Relaxed structures: P63/mmc Ti2InN(0001) on P6422 TaSi2(0001)

7 cells of Ti2InN(0001) on 3 of TaSi2(0001), with [1-540] along [1-100]; the film is strained by +1.8% and +1.8% in the plane and −1.1% along its normal. The learned potential PET-MAD placed the film on the substrate, for up to three pairs of terminations. DFT then relaxed up to 6 Å on each side of the interface, with the rest of the substrate held and the rest of the film rigid, and the same atoms of each slab alone.

The interface (14 In, 14 N, 36 Si, 18 Ta and 28 Ti atoms), relaxed in r2SCAN+rVV10:
110
Lattice="0 8.2571 0 -7.1508 -4.1285 0 0 0 38.4" pbc="T T F"
Si -3.612 -0.725 6.882
Si -5.927 0.728 6.881
Si -1.16 0.728 6.881
Si -5.995 3.403 6.882
Si -1.228 3.403 6.882
Si -3.544 4.857 6.881
Ta -5.958 -2.064 6.989
Ta -3.574 2.064 6.989
Ta -1.191 6.193 6.989
Si -4.764 -1.311 9.085
Ta -2.385 0 9.082
Si -4.768 1.307 9.085
Si -0.001 1.307 9.085
Si -7.148 2.818 9.085
Si -2.38 2.818 9.085
Ta -4.768 4.128 9.082
Ta -0.001 4.128 9.082
Si -2.385 5.436 9.085
Ta -3.576 -2.064 11.248
Ta -5.959 2.064 11.248
Ta -1.192 2.064 11.248
Si -6.011 -3.463 11.252
Si -5.908 -0.662 11.25
Si -3.627 0.665 11.252
Si -3.525 3.466 11.25
Si -1.244 4.794 11.252
Si -1.141 7.595 11.25
Ta -5.958 -2.059 13.433
Si -3.647 -0.662 13.421
Si -1.12 0.664 13.427
Ta -3.574 2.064 13.442
Si -5.996 3.479 13.433
Ta -1.198 6.191 13.436
Si -5.911 0.666 13.463
Si -1.24 3.467 13.464
Si -3.528 4.785 13.45
Si -7.143 -2.848 15.609
Si -4.778 -1.299 15.622
Ta -2.398 0.011 15.556
Si -7.112 2.805 15.578
Si -2.409 5.439 15.625
Si -4.746 1.297 15.659
Si -2.376 2.838 15.661
Ta -4.756 4.117 15.666
Ta -0.01 4.139 15.679
Si -1.164 7.534 17.61
Ta -3.606 -1.977 17.747
Ta -1.082 2.051 17.746
Ta -6.015 1.956 17.768
Si -3.381 0.762 17.917
Si -5.988 4.63 17.946
Si -5.96 -0.722 17.967
Si -1.325 4.909 17.984
Si -3.612 3.452 18.05
Ti -6.3 -2.391 20.094
Ti -4.317 -0.157 20.069
Ti -1.181 7.548 20.058
Ti -2.262 2.238 20.152
Ti -5.253 2.892 20.202
Ti -0.09 4.594 20.154
Ti -3.193 5.138 20.173
N -2.868 -1.296 21.258
N -5.94 -0.705 21.299
N -0.861 1.058 21.255
N -3.934 1.636 21.271
N -6.973 2.263 21.276
N -1.84 3.996 21.287
N -4.915 4.646 21.294
Ti -4.575 -1.873 22.33
Ti -2.552 0.454 22.315
Ti -5.605 1.068 22.34
Ti -0.507 2.816 22.33
Ti -6.647 4.044 22.327
Ti -1.495 5.789 22.333
Ti -3.554 3.41 22.361
In -6.292 -2.477 24.701
In -4.249 -0.118 24.701
In -2.206 2.241 24.701
In -5.271 2.831 24.701
In -0.163 4.6 24.701
In -3.228 5.19 24.701
In -1.185 7.549 24.701
Ti -4.592 -1.89 27.042
Ti -2.549 0.469 27.042
Ti -5.613 1.059 27.042
Ti -0.505 2.828 27.042
Ti -3.57 3.418 27.042
Ti -6.635 4.008 27.042
Ti -1.527 5.777 27.042
N -2.891 -1.299 28.113
N -5.955 -0.71 28.113
N -0.847 1.06 28.113
N -3.912 1.65 28.113
N -6.977 2.239 28.113
N -1.869 4.009 28.113
N -4.934 4.599 28.113
Ti -6.294 -2.48 29.193
Ti -4.251 -0.121 29.193
Ti -2.208 2.238 29.193
Ti -5.273 2.828 29.193
Ti -0.165 4.597 29.193
Ti -3.229 5.187 29.193
Ti -1.186 7.546 29.193
In -4.592 -1.893 31.632
In -2.549 0.466 31.632
In -5.614 1.056 31.632
In -0.506 2.825 31.632
In -3.571 3.415 31.632
In -6.635 4.005 31.632
In -1.528 5.774 31.632

The strained slab of P63/mmc Ti2InN(0001) alone (14 In, 14 N and 28 Ti atoms), relaxed in r2SCAN+rVV10:
56
Lattice="0 8.2571 0 -7.1508 -4.1285 0 0 0 25.6" pbc="T T F"
Ti -6.29 -2.474 7.043
Ti -4.247 -0.115 7.043
Ti -2.204 2.244 7.043
Ti -5.269 2.834 7.043
Ti -0.161 4.603 7.043
Ti -3.226 5.193 7.043
Ti -1.183 7.552 7.043
N -2.877 -1.289 8.113
N -5.942 -0.699 8.113
N -0.834 1.07 8.113
N -3.899 1.66 8.113
N -6.963 2.25 8.113
N -1.856 4.019 8.113
N -4.92 4.609 8.113
Ti -4.577 -1.875 9.199
Ti -2.534 0.484 9.199
Ti -5.599 1.074 9.199
Ti -0.491 2.843 9.199
Ti -3.556 3.433 9.199
Ti -6.62 4.023 9.199
Ti -1.513 5.792 9.199
In -6.282 -2.469 11.571
In -4.239 -0.11 11.571
In -2.196 2.249 11.571
In -5.261 2.839 11.571
In -0.153 4.608 11.571
In -3.218 5.198 11.571
In -1.175 7.557 11.571
Ti -4.582 -1.882 13.912
Ti -2.539 0.477 13.912
Ti -5.604 1.067 13.912
Ti -0.496 2.836 13.912
Ti -3.56 3.426 13.912
Ti -6.625 4.016 13.912
Ti -1.517 5.785 13.912
N -2.881 -1.291 14.983
N -5.945 -0.702 14.983
N -0.838 1.068 14.983
N -3.902 1.658 14.983
N -6.967 2.247 14.983
N -1.859 4.017 14.983
N -4.924 4.607 14.983
Ti -6.284 -2.472 16.063
Ti -4.241 -0.113 16.063
Ti -2.198 2.246 16.063
Ti -5.263 2.836 16.063
Ti -0.155 4.605 16.063
Ti -3.22 5.195 16.063
Ti -1.177 7.554 16.063
In -4.582 -1.885 18.501
In -2.539 0.474 18.501
In -5.604 1.064 18.501
In -0.496 2.833 18.501
In -3.561 3.423 18.501
In -6.625 4.013 18.501
In -1.518 5.783 18.501
